Relaxed structures from a DFT study of the Si vacancy at the Si core of the Lomer edge dislocation in SiC (F-43m)

They can include metastable forms and reference structures, such as a clean host or a free molecule. Learned potentials proposed many of the starting structures, and made any amorphous part.

The defect in the dipole's cell (C280Si279, net moment 2 μB), relaxed in r2SCAN:
559
Lattice="15.3561 -15.482 -1.5404 15.3562 15.482 1.5401 0 0 12.3218" pbc="T T T"
Si 15.298 -13.827 -0.001
C 13.907 -12.654 0
C 16.954 -12.731 0
Si 18.83 -9.455 -0.002
Si 15.744 -9.4 -0.001
Si 12.734 -9.317 0
Si 9.727 -9.204 0
C 20.437 -8.37 -0.004
C 14.275 -8.264 0
C 17.315 -8.313 -0.003
C 8.188 -8.189 0
C 11.268 -8.203 0
Si 6.647 -5.153 0
Si 9.723 -5.151 -0.001
Si 12.732 -5.065 -0.001
Si 15.733 -4.991 -0.001
Si 18.823 -4.956 -0.001
Si 21.966 -4.888 0
Si 25.118 -4.885 0
C 8.184 -4.164 -0.002
C 5.173 -4.054 0
C 11.193 -4.047 -0.001
C 14.166 -3.905 0
C 17.219 -3.865 0
C 20.341 -3.797 0
C 26.741 -3.796 0.001
C 23.541 -3.699 0
Si 7.016 -1.004 -0.034
Si 9.335 -1.003 -0.01
Si 4.105 -0.711 0.019
Si 12.213 -0.673 0.001
Si 1.089 -0.597 0.002
Si 15.262 -0.585 0.001
Si 18.362 -0.519 0
Si 28.714 -0.522 0
Si 21.552 -0.367 0
Si 25.529 -0.368 0
C 5.735 0.252 0.181
C 15.056 -14.911 1.541
Si 14.067 -11.565 1.54
Si 17.115 -11.637 1.54
C 18.754 -10.565 1.541
C 15.659 -10.491 1.54
C 12.673 -10.372 1.541
Si 8.187 -7.176 1.54
Si 11.269 -7.18 1.54
Si 14.284 -7.194 1.54
Si 17.325 -7.199 1.539
Si 20.437 -7.216 1.539
Si 23.544 -7.216 1.54
C 6.641 -6.168 1.54
C 9.732 -6.167 1.54
C 12.775 -6.113 1.54
C 15.788 -6.085 1.539
C 18.869 -6.084 1.539
C 21.988 -6.045 1.54
Si 8.184 -3.155 1.532
Si 5.241 -3.009 1.538
Si 11.119 -3.001 1.536
Si 14.044 -2.821 1.541
Si 17.101 -2.763 1.541
Si 20.258 -2.672 1.54
Si 26.822 -2.671 1.541
Si 23.54 -2.542 1.54
C 6.762 -2.03 1.533
C 9.597 -2.025 1.53
C 12.451 -1.755 1.54
C 15.471 -1.673 1.541
C 18.564 -1.616 1.541
C 28.514 -1.618 1.541
C 21.772 -1.484 1.54
C 25.308 -1.484 1.541
Si 6.191 1.432 1.539
Si 10.16 1.439 1.537
Si 3.022 1.582 1.537
Si 13.343 1.598 1.54
Si 16.427 1.661 1.54
Si 19.443 1.757 1.54
Si 27.64 1.756 1.54
Si 22.254 2.085 1.54
Si 24.83 2.085 1.54
C 8.206 2.402 1.529
C 11.614 2.659 1.54
C 14.775 2.759 1.54
C 17.822 2.83 1.54
C 20.703 3.049 1.541
C 26.382 3.049 1.54
C 23.543 3.322 1.54
Si 6.63 5.925 1.535
Si 12.916 6.045 1.544
Si 15.991 6.088 1.541
Si 18.998 6.166 1.541
Si 22.004 6.278 1.541
C 8.192 7.101 1.539
C 11.312 7.137 1.547
C 14.425 7.181 1.542
C 17.46 7.221 1.541
C 20.464 7.28 1.541
Si 18.991 10.413 1.541
Si 12.906 10.531 1.542
Si 15.991 10.489 1.542
C 14.506 11.616 1.542
C 17.553 11.568 1.543
C 3.89 -1.786 1.557
C 4.759 2.654 1.552
Si 9.775 5.959 1.55
Si 15.305 -13.825 3.081
C 13.91 -12.654 3.081
C 16.96 -12.729 3.081
Si 15.742 -9.398 3.081
Si 18.823 -9.447 3.081
Si 12.733 -9.316 3.081
Si 9.727 -9.204 3.081
C 20.432 -8.363 3.081
C 14.273 -8.262 3.081
C 17.311 -8.308 3.081
C 8.187 -8.189 3.081
C 11.267 -8.201 3.081
Si 6.649 -5.152 3.079
Si 9.723 -5.149 3.078
Si 12.732 -5.065 3.079
Si 15.733 -4.992 3.081
Si 18.823 -4.957 3.081
Si 21.965 -4.887 3.081
Si 25.118 -4.885 3.081
C 8.185 -4.16 3.076
C 5.177 -4.053 3.08
C 11.194 -4.046 3.078
C 14.166 -3.906 3.081
C 17.218 -3.866 3.081
C 20.34 -3.797 3.081
C 26.742 -3.795 3.081
C 23.541 -3.699 3.081
Si 7.032 -1.028 3.079
Si 9.335 -1.026 3.079
Si 4.161 -0.687 3.082
Si 12.204 -0.674 3.081
Si 1.111 -0.591 3.08
Si 15.257 -0.584 3.081
Si 18.359 -0.518 3.081
Si 28.722 -0.52 3.08
Si 21.551 -0.367 3.081
Si 25.531 -0.368 3.081
C 5.884 0.378 3.093
C 10.486 0.382 3.08
C 2.786 0.508 3.081
C 13.585 0.516 3.081
C 16.671 0.575 3.081
C 19.764 0.671 3.081
C 27.319 0.671 3.081
C 22.724 1.067 3.081
C 24.36 1.067 3.081
Si 8.192 3.571 3.078
Si 4.9 3.76 3.084
Si 11.478 3.763 3.081
Si 14.616 3.851 3.081
Si 17.663 3.919 3.081
Si 20.611 4.102 3.081
Si 26.475 4.101 3.081
Si 23.543 4.288 3.081
C 6.597 4.772 3.08
C 9.786 4.782 3.08
C 12.979 4.923 3.081
C 16.073 4.994 3.081
C 19.057 5.111 3.081
C 22.015 5.272 3.081
C 25.072 5.272 3.081
Si 11.301 8.28 3.084
Si 14.407 8.289 3.082
Si 17.445 8.289 3.081
Si 20.46 8.301 3.081
C 9.741 9.441 3.081
C 12.864 9.407 3.083
C 15.941 9.398 3.082
C 18.954 9.367 3.081
Si 17.666 12.644 3.089
Si 14.621 12.717 3.082
C 16.244 13.8 3.083
C 15.056 -14.911 4.62
Si 14.067 -11.565 4.621
Si 17.115 -11.637 4.621
C 18.754 -10.565 4.62
C 15.659 -10.491 4.621
C 12.673 -10.372 4.621
Si 8.188 -7.175 4.621
Si 11.269 -7.179 4.621
Si 14.284 -7.193 4.621
Si 17.325 -7.199 4.622
Si 20.437 -7.216 4.623
Si 23.544 -7.216 4.621
C 6.643 -6.166 4.621
C 9.731 -6.164 4.621
C 12.774 -6.111 4.621
C 15.788 -6.085 4.622
C 18.869 -6.084 4.622
C 21.988 -6.045 4.621
Si 8.185 -3.162 4.621
Si 5.248 -3.012 4.621
Si 11.123 -3.006 4.621
Si 14.043 -2.821 4.621
Si 17.1 -2.763 4.621
Si 20.258 -2.672 4.621
Si 26.825 -2.671 4.621
Si 23.541 -2.542 4.621
C 6.767 -2.039 4.621
C 9.602 -2.036 4.621
C 3.918 -1.764 4.621
C 12.449 -1.755 4.621
C 15.469 -1.672 4.621
C 18.563 -1.615 4.621
C 28.52 -1.616 4.621
C 21.772 -1.484 4.621
C 25.31 -1.484 4.621
Si 6.225 1.438 4.621
Si 10.149 1.438 4.621
Si 3.038 1.592 4.621
Si 13.336 1.598 4.621
Si 16.424 1.661 4.621
Si 19.442 1.758 4.621
Si 27.643 1.757 4.621
Si 22.254 2.085 4.621
Si 24.831 2.085 4.621
C 8.193 2.407 4.621
C 4.771 2.655 4.621
C 11.604 2.657 4.621
C 14.77 2.758 4.621
C 17.82 2.83 4.621
C 20.702 3.049 4.621
C 26.383 3.049 4.621
C 23.543 3.322 4.621
Si 6.623 5.936 4.621
Si 9.757 5.941 4.621
Si 12.908 6.04 4.621
Si 15.988 6.087 4.621
Si 18.997 6.166 4.621
Si 22.004 6.278 4.621
C 8.188 7.103 4.621
C 11.302 7.127 4.621
C 14.42 7.177 4.621
C 17.458 7.22 4.621
C 20.464 7.279 4.621
Si 18.994 10.413 4.621
Si 12.907 10.532 4.622
Si 15.992 10.487 4.623
C 14.509 11.617 4.622
C 17.554 11.565 4.626
C 5.884 0.378 6.148
Si 15.298 -13.827 6.162
C 13.907 -12.654 6.161
C 16.954 -12.731 6.161
Si 18.83 -9.455 6.163
Si 15.744 -9.4 6.162
Si 12.734 -9.316 6.161
Si 9.727 -9.203 6.161
C 20.437 -8.37 6.165
C 14.274 -8.263 6.161
C 17.315 -8.313 6.164
C 8.188 -8.189 6.161
C 11.268 -8.201 6.161
Si 6.649 -5.152 6.162
Si 9.723 -5.149 6.163
Si 12.732 -5.065 6.163
Si 15.733 -4.991 6.162
Si 18.823 -4.956 6.162
Si 21.966 -4.888 6.162
Si 25.119 -4.885 6.161
C 8.185 -4.16 6.166
C 5.177 -4.053 6.162
C 11.194 -4.046 6.164
C 14.166 -3.906 6.161
C 17.218 -3.865 6.161
C 20.341 -3.797 6.161
C 26.742 -3.796 6.16
C 23.541 -3.699 6.161
Si 7.032 -1.028 6.163
Si 9.335 -1.026 6.162
Si 4.161 -0.687 6.16
Si 12.204 -0.674 6.161
Si 1.111 -0.591 6.162
Si 15.257 -0.584 6.161
Si 18.359 -0.518 6.161
Si 28.722 -0.52 6.161
Si 21.551 -0.367 6.161
Si 25.531 -0.368 6.161
C 10.486 0.382 6.162
C 2.786 0.508 6.161
C 13.585 0.516 6.161
C 16.671 0.575 6.161
C 19.764 0.671 6.161
C 27.319 0.671 6.161
C 22.724 1.067 6.161
C 24.36 1.067 6.161
Si 8.192 3.571 6.164
Si 4.899 3.76 6.158
Si 11.478 3.763 6.161
Si 14.616 3.851 6.161
Si 17.663 3.919 6.161
Si 20.611 4.101 6.161
Si 26.475 4.101 6.161
Si 23.543 4.288 6.161
C 6.597 4.772 6.162
C 9.786 4.782 6.162
C 12.979 4.923 6.161
C 16.073 4.994 6.161
C 19.058 5.111 6.161
C 22.015 5.272 6.161
C 25.072 5.272 6.161
Si 11.301 8.28 6.158
Si 14.407 8.288 6.16
Si 17.446 8.288 6.161
Si 20.462 8.301 6.161
C 9.741 9.44 6.161
C 12.864 9.406 6.159
C 15.94 9.395 6.16
C 18.956 9.367 6.161
Si 14.627 12.719 6.161
Si 17.68 12.653 6.161
C 16.257 13.806 6.161
C 15.036 -14.916 7.7
Si 14.066 -11.566 7.702
Si 17.112 -11.646 7.705
C 18.762 -10.581 7.706
C 15.66 -10.493 7.701
C 12.673 -10.372 7.701
Si 8.187 -7.176 7.702
Si 11.27 -7.181 7.702
Si 14.285 -7.194 7.702
Si 17.326 -7.2 7.703
Si 20.439 -7.217 7.703
Si 23.547 -7.216 7.702
C 6.642 -6.168 7.702
C 9.733 -6.167 7.702
C 12.776 -6.113 7.702
C 15.789 -6.086 7.702
C 18.871 -6.085 7.702
C 21.99 -6.045 7.702
Si 8.184 -3.155 7.71
Si 5.24 -3.01 7.704
Si 11.119 -3.001 7.705
Si 14.044 -2.821 7.701
Si 17.101 -2.763 7.701
Si 20.258 -2.672 7.701
Si 26.823 -2.672 7.701
Si 23.541 -2.542 7.701
C 6.762 -2.03 7.709
C 9.597 -2.025 7.712
C 3.89 -1.787 7.685
C 12.45 -1.754 7.701
C 15.471 -1.672 7.701
C 18.564 -1.615 7.701
C 28.514 -1.618 7.7
C 21.772 -1.484 7.701
C 25.308 -1.485 7.701
Si 6.191 1.432 7.703
Si 10.16 1.439 7.705
Si 3.022 1.582 7.705
Si 13.343 1.598 7.702
Si 16.427 1.661 7.702
Si 19.443 1.757 7.701
Si 27.64 1.756 7.701
Si 22.255 2.085 7.701
Si 24.83 2.085 7.701
C 8.206 2.402 7.713
C 4.759 2.654 7.69
C 11.614 2.659 7.702
C 14.775 2.759 7.701
C 17.822 2.83 7.701
C 20.703 3.049 7.701
C 26.382 3.049 7.701
C 23.543 3.322 7.701
Si 6.63 5.925 7.707
Si 9.775 5.958 7.692
Si 12.916 6.044 7.698
Si 15.992 6.088 7.7
Si 18.999 6.166 7.701
Si 22.005 6.279 7.701
C 8.192 7.101 7.702
C 11.312 7.137 7.695
C 14.425 7.18 7.699
C 17.46 7.221 7.7
C 20.465 7.28 7.701
Si 18.995 10.413 7.701
Si 12.907 10.531 7.7
Si 15.992 10.487 7.698
C 14.508 11.616 7.7
C 17.554 11.565 7.696
C 5.735 0.251 9.061
Si 15.283 -13.831 9.241
C 13.897 -12.654 9.241
C 16.928 -12.741 9.241
Si 18.832 -9.459 9.241
Si 15.745 -9.401 9.241
Si 12.735 -9.317 9.241
Si 9.728 -9.204 9.242
C 20.439 -8.372 9.241
C 14.275 -8.264 9.242
C 17.317 -8.315 9.241
C 8.188 -8.189 9.242
C 11.269 -8.203 9.241
Si 6.647 -5.153 9.242
Si 9.723 -5.151 9.243
Si 12.732 -5.065 9.242
Si 15.733 -4.991 9.241
Si 18.824 -4.956 9.241
Si 21.967 -4.888 9.241
Si 25.119 -4.885 9.241
C 8.184 -4.165 9.244
C 5.173 -4.054 9.242
C 11.193 -4.047 9.243
C 14.166 -3.905 9.241
C 17.219 -3.865 9.241
C 20.341 -3.797 9.241
C 26.741 -3.796 9.241
C 23.541 -3.699 9.241
Si 4.105 -0.711 9.223
Si 12.213 -0.672 9.241
Si 1.089 -0.597 9.24
Si 15.262 -0.584 9.241
Si 18.362 -0.518 9.241
Si 28.714 -0.522 9.241
Si 21.552 -0.367 9.241
Si 25.529 -0.368 9.241
C 10.512 0.387 9.246
C 2.736 0.488 9.237
C 13.598 0.514 9.242
C 16.677 0.574 9.241
C 19.767 0.671 9.241
C 27.311 0.669 9.241
C 22.724 1.068 9.241
C 24.358 1.067 9.241
Si 8.269 3.595 9.225
Si 4.916 3.712 9.24
Si 11.511 3.771 9.239
Si 14.63 3.853 9.242
Si 17.669 3.919 9.242
Si 20.614 4.102 9.241
Si 26.475 4.101 9.241
Si 23.544 4.288 9.241
C 9.83 4.816 9.226
C 12.999 4.932 9.239
C 16.082 4.997 9.241
C 19.061 5.112 9.241
C 22.016 5.273 9.241
C 25.073 5.273 9.241
Si 11.303 8.28 9.239
Si 14.409 8.289 9.24
Si 17.446 8.289 9.241
Si 20.461 8.301 9.241
C 9.743 9.44 9.241
C 12.866 9.406 9.24
C 15.942 9.398 9.24
C 18.955 9.367 9.241
Si 17.666 12.643 9.233
Si 14.621 12.716 9.24
C 16.244 13.8 9.239
Si 7.016 -1.004 9.275
Si 9.335 -1.003 9.251
C 6.62 4.744 9.254
C 15.036 -14.916 10.783
Si 14.066 -11.566 10.781
Si 17.112 -11.646 10.778
C 18.762 -10.581 10.776
C 15.66 -10.494 10.781
C 12.673 -10.372 10.782
Si 8.187 -7.177 10.782
Si 11.27 -7.181 10.782
Si 14.285 -7.195 10.781
Si 17.327 -7.2 10.78
Si 20.439 -7.217 10.78
Si 23.547 -7.216 10.781
C 6.641 -6.169 10.782
C 9.733 -6.168 10.782
C 12.776 -6.113 10.782
C 15.789 -6.086 10.781
C 18.871 -6.085 10.781
C 21.99 -6.045 10.781
Si 8.18 -3.159 10.782
Si 5.234 -3.011 10.782
Si 11.119 -3.001 10.782
Si 14.044 -2.82 10.782
Si 17.101 -2.762 10.782
Si 20.259 -2.672 10.782
Si 26.821 -2.672 10.782
Si 23.541 -2.542 10.782
C 6.756 -2.041 10.782
C 9.594 -2.028 10.782
C 3.894 -1.774 10.782
C 12.451 -1.755 10.782
C 15.472 -1.673 10.782
C 18.564 -1.615 10.782
C 28.511 -1.618 10.782
C 21.772 -1.484 10.782
C 25.307 -1.485 10.782
Si 10.267 1.475 10.782
Si 2.988 1.551 10.782
Si 13.377 1.604 10.782
Si 16.439 1.662 10.782
Si 19.448 1.758 10.782
Si 27.635 1.755 10.782
Si 22.255 2.085 10.782
Si 24.829 2.085 10.782
C 8.686 2.612 10.782
C 4.567 2.666 10.782
C 11.704 2.67 10.782
C 14.803 2.76 10.782
C 17.832 2.831 10.782
C 20.706 3.05 10.782
C 26.379 3.05 10.782
C 23.543 3.323 10.782
Si 6.634 5.923 10.782
Si 9.778 5.956 10.782
Si 12.92 6.045 10.782
Si 15.994 6.088 10.782
Si 19 6.166 10.782
Si 22.005 6.279 10.782
C 8.196 7.1 10.782
C 11.315 7.136 10.782
C 14.428 7.181 10.782
C 17.461 7.222 10.782
C 20.465 7.28 10.782
Si 18.992 10.413 10.781
Si 12.906 10.531 10.781
Si 15.992 10.488 10.781
C 14.506 11.616 10.781
C 17.553 11.568 10.78
C 10.512 0.387 12.318
C 2.736 0.488 12.327
C 13.598 0.514 12.322
C 16.677 0.574 12.322
C 19.767 0.671 12.322
C 27.311 0.669 12.322
C 22.724 1.068 12.322
C 24.358 1.067 12.322
Si 8.269 3.595 12.339
Si 4.916 3.712 12.324
Si 11.511 3.771 12.325
Si 14.63 3.853 12.322
Si 17.669 3.919 12.322
Si 20.613 4.102 12.322
Si 26.475 4.101 12.322
Si 23.544 4.288 12.322
C 6.62 4.744 12.309
C 9.83 4.816 12.337
C 12.999 4.932 12.325
C 16.082 4.997 12.323
C 19.061 5.112 12.322
C 22.016 5.273 12.322
C 25.072 5.272 12.322
Si 11.303 8.28 12.324
Si 14.409 8.29 12.323
Si 17.446 8.289 12.322
Si 20.46 8.301 12.322
C 9.743 9.441 12.322
C 12.865 9.406 12.323
C 15.942 9.398 12.322
C 18.954 9.367 12.322
Si 17.667 12.649 12.322
Si 14.618 12.716 12.322
C 16.24 13.799 12.322
